Relaxed structures from a DFT study of gaseous Rh(CO)3(NO); name: tricarbonyl(nitrosyl)rhodium

They can include metastable forms and fragments. An ion may have rearranged or come apart. Learned potentials proposed many of the starting structures.

The neutral form of Rh(CO)3(NO) (3 C, 1 N, 4 O and 1 Rh atoms, singlet), relaxed in ωB97X-D3(BJ):
9
pbc="F F F"
Rh 0.09 -0.248 0.06
C -1.229 -0.062 -1.402
O -1.985 -0.001 -2.244
C -0.834 0.801 1.459
O -1.358 1.361 2.292
C 1.412 1.097 -0.537
O 2.203 1.834 -0.875
N 0.666 -1.869 0.483
O 1.036 -2.914 0.765

The cation of Rh(CO)3(NO) (3 C, 1 N, 4 O and 1 Rh atoms, charge +1, doublet), relaxed in ωB97X-D3(BJ):
9
pbc="F F F"
Rh 0.067 -0.039 -0.044
C -1.265 -0.728 -1.339
O -2.025 -1.098 -2.072
C 1.327 0.739 1.272
O 2.03 1.198 2.012
C -0.12 1.7 -0.834
O -0.236 2.718 -1.291
N 0.339 -1.922 0.743
O -0.118 -2.568 1.552

The anion of Rh(CO)3(NO) (3 C, 1 N, 4 O and 1 Rh atoms, charge -1, doublet), relaxed in ωB97X-D3(BJ):
9
pbc="F F F"
Rh 0.062 -0.062 -0.095
C -1.223 -0.218 -1.516
O -2.017 -0.156 -2.351
C -0.557 0.487 1.621
O -0.947 0.921 2.617
C 1.182 1.373 -0.638
O 1.815 2.286 -0.95
N 0.689 -1.942 0.228
O 0.994 -2.69 1.085
